Relaxed structures: P63mc GaN(0001)B on P-3m1 HfS2(0001)

4 cells of GaN(0001)B on 3 of HfS2(0001), with [2-1-10] along [1-100]; the film is strained by −1.2% and −1.2% in the plane and +0.7% along its normal. The learned potential PET-MAD placed the film on the substrate, for up to three pairs of terminations. DFT then relaxed up to 6 Å on each side of the interface, with the rest of the substrate held and the rest of the film rigid, and the same atoms of each slab alone.

The interface (36 Ga, 12 Hf, 36 N and 24 S atoms), relaxed in r2SCAN+rVV10:
108
Lattice="0 6.287 0 -5.4447 -3.1435 0 0 0 60.48" pbc="T T F"
S -1.817 1.04 7.751
S -3.631 4.183 7.751
S -0.002 4.183 7.751
Hf -3.635 -0.014 9.186
Hf -1.82 3.13 9.186
Hf -0.005 6.273 9.186
S -3.633 2.088 10.621
S -0.003 2.088 10.621
S -1.818 5.232 10.621
S -3.63 -2.096 13.632
S -1.815 1.048 13.632
S 0 4.191 13.632
Hf -3.63 0 15.068
Hf 0 0 15.068
Hf -1.815 3.143 15.068
S -1.815 -1.048 16.503
S -3.63 2.096 16.503
S 0 2.096 16.503
S -3.63 -2.096 19.517
S -1.815 1.048 19.517
S 0 4.191 19.517
Hf -3.63 0 20.953
Hf 0 0 20.953
Hf -1.815 3.143 20.953
S -1.815 -1.048 22.389
S -3.63 2.096 22.389
S 0 2.096 22.389
S -3.597 -2.06 25.378
S -1.807 1.019 25.378
S -0.036 4.216 25.379
Hf -3.694 0.06 26.8
Hf -1.823 3.071 26.8
Hf -5.366 3.187 26.8
S -1.812 -1.037 28.209
S -5.443 -1.038 28.27
S -3.627 2.106 28.295
Ga -1.815 -1.033 30.51
N -3.509 -1.033 31.518
N -0.968 0.434 31.518
N -0.969 3.787 31.518
N -3.63 2.111 31.66
Ga 0 2.11 31.87
Ga -2.764 0.61 32.308
Ga -5.364 2.11 32.308
Ga -2.764 3.611 32.307
N 0 2.111 34.009
N -2.722 0.539 34.232
N -2.723 3.684 34.232
N -0.001 5.254 34.232
Ga -3.661 -1.032 34.802
Ga -0.891 0.567 34.802
Ga -0.893 3.656 34.802
Ga -3.63 2.112 34.852
N -3.63 -1.032 36.768
N -0.908 0.54 36.768
N -3.63 2.112 36.768
N -0.908 3.683 36.768
Ga -2.722 0.54 37.427
Ga 0 2.112 37.427
Ga -2.722 3.684 37.427
Ga 0 5.255 37.427
N -2.722 0.54 39.376
N 0 2.112 39.376
N -2.722 3.684 39.376
N 0 5.255 39.376
Ga -3.629 -1.031 40.036
Ga -0.907 0.54 40.036
Ga -3.629 2.112 40.036
Ga -0.907 3.684 40.036
N -3.63 -1.032 41.984
N -0.908 0.54 41.984
N -3.63 2.112 41.984
N -0.908 3.683 41.984
Ga -2.722 0.54 42.644
Ga 0 2.112 42.644
Ga -2.722 3.684 42.644
Ga 0 5.255 42.644
N -2.722 0.54 44.593
N 0 2.112 44.593
N -2.722 3.684 44.593
N 0 5.255 44.593
Ga -3.629 -1.031 45.252
Ga -0.907 0.54 45.252
Ga -3.629 2.112 45.252
Ga -0.907 3.684 45.252
N -3.63 -1.032 47.201
N -0.908 0.54 47.201
N -3.63 2.112 47.201
N -0.908 3.683 47.201
Ga -2.722 0.54 47.86
Ga 0 2.112 47.86
Ga -2.722 3.684 47.86
Ga 0 5.255 47.86
N -2.72 0.529 49.81
N -0.002 2.108 49.786
N -2.721 3.687 49.81
N -0.01 5.252 49.811
Ga -3.631 2.109 50.374
Ga -3.665 -1.035 50.496
Ga -0.89 0.568 50.497
Ga -0.891 3.65 50.497
N -3.663 -1.036 52.43
N -0.894 0.56 52.431
N -3.631 2.107 52.443
N -0.897 3.656 52.43
Ga -2.695 0.487 52.74
Ga -2.698 3.729 52.741
Ga -0.055 5.251 52.74

The strained slab of P63mc GaN(0001)B alone (36 Ga and 36 N atoms), relaxed in r2SCAN+rVV10:
72
Lattice="0 6.287 0 -5.4447 -3.1435 0 0 0 35.84" pbc="T T F"
Ga -1.815 -1.031 6.823
N -3.514 -1.03 7.786
N -0.965 0.441 7.785
N -0.966 3.785 7.785
N -3.63 2.113 7.867
Ga 0 2.113 8.147
Ga -2.779 0.639 8.567
Ga -5.332 2.113 8.567
Ga -2.779 3.587 8.567
N 0 2.113 10.263
N -2.721 0.539 10.486
N -2.721 3.687 10.486
N -0.003 5.256 10.486
Ga -3.657 -1.031 11.067
Ga -0.894 0.565 11.067
Ga -3.63 2.113 11.115
Ga -0.894 3.661 11.067
N -3.631 -1.031 13.027
N -0.908 0.541 13.027
N -3.631 2.113 13.027
N -0.908 3.685 13.027
Ga -2.723 0.541 13.687
Ga -0.001 2.113 13.687
Ga -2.723 3.685 13.687
Ga -0.001 5.256 13.687
N -2.723 0.541 15.636
N 0 2.113 15.636
N -2.723 3.685 15.636
N 0 5.257 15.636
Ga -3.63 -1.03 16.295
Ga -0.908 0.542 16.295
Ga -3.63 2.113 16.295
Ga -0.908 3.685 16.295
N -3.631 -1.031 18.244
N -0.908 0.541 18.244
N -3.631 2.113 18.244
N -0.908 3.685 18.244
Ga -2.723 0.541 18.903
Ga -0.001 2.113 18.903
Ga -2.723 3.685 18.903
Ga -0.001 5.256 18.903
N -2.723 0.541 20.852
N 0 2.113 20.852
N -2.723 3.685 20.852
N 0 5.257 20.852
Ga -3.63 -1.03 21.512
Ga -0.908 0.542 21.512
Ga -3.63 2.113 21.512
Ga -0.908 3.685 21.512
N -3.631 -1.031 23.461
N -0.908 0.541 23.461
N -3.631 2.113 23.461
N -0.908 3.685 23.461
Ga -2.723 0.541 24.12
Ga -0.001 2.113 24.12
Ga -2.723 3.685 24.12
Ga -0.001 5.256 24.12
N -0.002 2.11 26.046
N -2.72 0.531 26.07
N -2.721 3.688 26.07
N -0.011 5.253 26.07
Ga -3.631 2.11 26.633
Ga -3.666 -1.034 26.755
Ga -0.891 0.569 26.757
Ga -0.892 3.651 26.756
N -3.664 -1.034 28.689
N -0.895 0.562 28.69
N -3.632 2.108 28.703
N -0.898 3.657 28.689
Ga -2.696 0.488 29
Ga -2.699 3.73 29.001
Ga -0.056 5.252 28.999

The interface (36 Ga, 12 Hf, 36 N and 24 S atoms), relaxed in r2SCAN+rVV10:
108
Lattice="0 6.287 0 -5.4447 -3.1435 0 0 0 60.48" pbc="T T F"
S -1.817 1.04 7.269
S -3.631 4.183 7.269
S -0.002 4.183 7.269
Hf -3.635 -0.014 8.705
Hf -1.82 3.13 8.705
Hf -0.005 6.273 8.705
S -3.633 2.088 10.14
S -0.003 2.088 10.14
S -1.818 5.232 10.14
S -3.63 -2.096 13.151
S -1.815 1.048 13.151
S 0 4.191 13.151
Hf -3.63 0 14.586
Hf 0 0 14.586
Hf -1.815 3.143 14.586
S -1.815 -1.048 16.022
S -3.63 2.096 16.022
S 0 2.096 16.022
S -3.63 -2.096 19.036
S -1.815 1.048 19.036
S 0 4.191 19.036
Hf -3.63 0 20.472
Hf 0 0 20.472
Hf -1.815 3.143 20.472
S -1.815 -1.048 21.907
S -3.63 2.096 21.907
S 0 2.096 21.907
S -3.641 -2.086 24.894
S -1.806 1.058 24.894
S -0.001 4.184 24.894
Hf -3.622 0.009 26.332
Hf -1.825 3.153 26.331
Hf -0.002 6.281 26.332
S -1.816 -1.044 27.745
S -3.631 2.1 27.743
S -0.002 2.1 27.816
N -2.746 0.559 30.53
N -5.42 2.098 30.53
N -2.75 3.644 30.53
Ga -3.428 -1.041 31.104
Ga -1.02 0.346 31.104
Ga -3.639 2.101 31.078
Ga -1.023 3.854 31.104
N -3.658 -1.041 33.053
N -0.906 0.546 33.053
N -3.639 2.101 33.095
N -0.907 3.656 33.053
Ga -2.74 0.547 33.694
Ga -5.434 2.101 33.694
Ga -0.009 2.101 33.709
Ga -2.741 3.657 33.694
N -2.731 0.53 35.65
N -0.009 2.102 35.65
N -2.731 3.673 35.65
N -0.009 5.245 35.65
Ga -3.638 -1.042 36.31
Ga -0.916 0.53 36.31
Ga -3.638 2.102 36.31
Ga -0.916 3.674 36.31
N -3.639 -1.042 38.259
N -0.917 0.53 38.259
N -3.639 2.101 38.259
N -0.917 3.673 38.259
Ga -2.731 0.53 38.918
Ga -0.009 2.101 38.918
Ga -2.731 3.673 38.918
Ga -0.009 5.245 38.918
N -2.731 0.53 40.867
N -0.009 2.102 40.867
N -2.731 3.673 40.867
N -0.009 5.245 40.867
Ga -3.638 -1.042 41.527
Ga -0.916 0.53 41.527
Ga -3.638 2.102 41.527
Ga -0.916 3.674 41.527
N -3.639 -1.042 43.475
N -0.917 0.53 43.475
N -3.639 2.101 43.475
N -0.917 3.673 43.475
Ga -2.731 0.53 44.135
Ga -0.009 2.101 44.135
Ga -2.731 3.673 44.135
Ga -0.009 5.245 44.135
N -2.731 0.53 46.084
N -0.009 2.102 46.084
N -2.731 3.673 46.084
N -0.009 5.245 46.084
Ga -3.638 -1.042 46.743
Ga -0.916 0.53 46.743
Ga -3.638 2.102 46.743
Ga -0.916 3.674 46.743
N -3.62 -1.077 48.702
N -0.916 0.526 48.662
N -3.62 2.13 48.703
N -0.953 3.669 48.703
Ga -5.444 -1.03 49.283
Ga -2.748 0.527 49.283
Ga 0 5.226 49.282
Ga -2.731 3.671 49.516
N -2.716 0.523 51.205
N -0.016 2.083 51.204
N -0.017 5.251 51.204
Ga -0.916 0.524 51.502
N -2.732 3.667 51.675
Ga -3.733 -0.885 52.11
Ga -3.732 1.934 52.108
Ga -0.728 3.667 52.111
N -4.546 0.525 53.226

The strained slab of P63mc GaN(0001)B alone (36 Ga and 36 N atoms), relaxed in r2SCAN+rVV10:
72
Lattice="0 6.287 0 -5.4447 -3.1435 0 0 0 35.84" pbc="T T F"
N -2.751 0.561 6.582
N -5.424 2.104 6.582
N -2.751 3.648 6.582
Ga -3.642 2.104 7.126
Ga -3.422 -1.039 7.169
Ga -1.029 0.342 7.169
Ga -1.029 3.867 7.169
N -3.66 -1.04 9.116
N -0.91 0.549 9.116
N -0.91 3.66 9.116
N -3.641 2.104 9.153
Ga -2.745 0.551 9.757
Ga -5.435 2.104 9.757
Ga -0.011 2.104 9.77
Ga -2.745 3.657 9.757
N -2.734 0.532 11.713
N -0.011 2.104 11.713
N -2.734 3.676 11.713
N -0.011 5.247 11.713
Ga -3.641 -1.039 12.373
Ga -0.919 0.532 12.373
Ga -3.641 2.104 12.373
Ga -0.919 3.676 12.373
N -3.642 -1.04 14.322
N -0.919 0.532 14.322
N -3.642 2.104 14.322
N -0.919 3.675 14.322
Ga -2.734 0.532 14.981
Ga -0.012 2.104 14.981
Ga -2.734 3.676 14.981
Ga -0.012 5.247 14.981
N -2.734 0.532 16.93
N -0.011 2.104 16.93
N -2.734 3.676 16.93
N -0.011 5.247 16.93
Ga -3.641 -1.039 17.589
Ga -0.919 0.532 17.589
Ga -3.641 2.104 17.589
Ga -0.919 3.676 17.589
N -3.642 -1.04 19.538
N -0.919 0.532 19.538
N -3.642 2.104 19.538
N -0.919 3.675 19.538
Ga -2.734 0.532 20.197
Ga -0.012 2.104 20.197
Ga -2.734 3.676 20.197
Ga -0.012 5.247 20.197
N -2.734 0.532 22.146
N -0.011 2.104 22.146
N -2.734 3.676 22.146
N -0.011 5.247 22.146
Ga -3.641 -1.039 22.806
Ga -0.919 0.532 22.806
Ga -3.641 2.104 22.806
Ga -0.919 3.676 22.806
N -0.919 0.529 24.725
N -3.623 -1.074 24.765
N -3.623 2.132 24.765
N -0.956 3.672 24.765
Ga -2.751 0.529 25.345
Ga -0.002 2.116 25.346
Ga -0.003 5.229 25.345
Ga -2.734 3.673 25.578
N -2.719 0.526 27.267
N -0.019 2.085 27.266
N -0.02 5.253 27.266
Ga -0.919 0.526 27.565
N -2.735 3.67 27.737
Ga -3.735 -0.882 28.173
Ga -3.735 1.936 28.171
Ga -0.731 3.669 28.174
N -4.549 0.527 29.288
